Relaxed crystal structures

Ta2Mo2O11 (R-3m), relaxed in r2SCAN+U:
{"group": "R-3m", "cell": {"a": 5.645, "c": 25.726}, "sites": [["Ta", "6c", 0, 0, 0.3719], ["Mo", "6c", 0, 0, 0.1128], ["O", "6c", 0, 0, 0.1789], ["O", "9e", 0.5, 0, 0], ["O", "18h", 0.1716, -0.1716, 0.0888]]}

Mo2O5 (C2/m), relaxed in r2SCAN+U:
{"group": "C2/m", "cell": {"a": 12.196, "b": 3.942, "c": 9.996, "beta": 119.9}, "sites": [["Mo", "4i", 0.0003, 0, 0.3282], ["Mo", "4i", 0.3033, 0, 0.6799], ["O", "4i", 0.0947, 0, 0.8618], ["O", "4i", 0.1203, 0, 0.5952], ["O", "4i", 0.1888, 0, 0.3755], ["O", "4i", 0.3624, 0, 0.8686], ["O", "4i", 0.4524, 0, 0.6405]]}

CaTaMoO6 (P21), relaxed in r2SCAN+U:
{"group": "P2_1", "cell": {"a": 5.399, "b": 5.468, "c": 7.837, "beta": 89.73}, "sites": [["Ca", "2a", 0.7421, 0.03, 0.0002], ["Ta", "2a", 0.2368, -0.0033, 0.2419], ["Mo", "2a", 0.2618, -0.0018, 0.7211], ["O", "2a", 0.8208, 0.482, 1.0003], ["O", "2a", 0.6776, 0.5068, 0.4993], ["O", "2a", 0.4716, 0.2709, 0.8028], ["O", "2a", 0.9671, 0.2073, 0.7324], ["O", "2a", 0.0401, 0.7115, 0.7327], ["O", "2a", 0.5287, 0.7733, 0.8024]]}

MoO3 (P21/m), relaxed in r2SCAN+U:
{"group": "P2_1/m", "cell": {"a": 3.911, "b": 3.681, "c": 7.404, "beta": 103.25}, "sites": [["Mo", "2e", 0.1634, 0.25, 0.2027], ["O", "2e", 0.5933, 0.25, 0.1724], ["O", "2e", 0.2204, 0.25, 0.4329], ["O", "2e", 0.0554, 0.75, 0.1276]]}

CaMo2O7 (Cmc21), relaxed in r2SCAN+U:
{"group": "Cmc2_1", "cell": {"a": 17.255, "b": 5.345, "c": 5.46}, "sites": [["Ca", "4a", 0, 0.75, 0.03], ["Mo", "8b", 0.1217, 0.2466, 0.0088], ["O", "4a", 0, 0.819, 0.4495], ["O", "8b", 0.2149, 0.672, 0.4758], ["O", "8b", 0.0896, 0.4608, 0.2553], ["O", "8b", 0.1218, 0.9554, 0.1789]]}

MoO3 (P21/c), no spin, relaxed in r2SCAN+U:
{"group": "P2_1/c", "cell": {"a": 5.274, "b": 5.119, "c": 7.807, "beta": 88.08}, "sites": [["Mo", "4e", 0.2423, 0.2704, 0.2951], ["O", "4e", 0.2467, 0.168, 0.5049], ["O", "4e", 0.0461, 0.9548, 0.2088], ["O", "4e", 0.5364, 0.032, 0.2097]]}
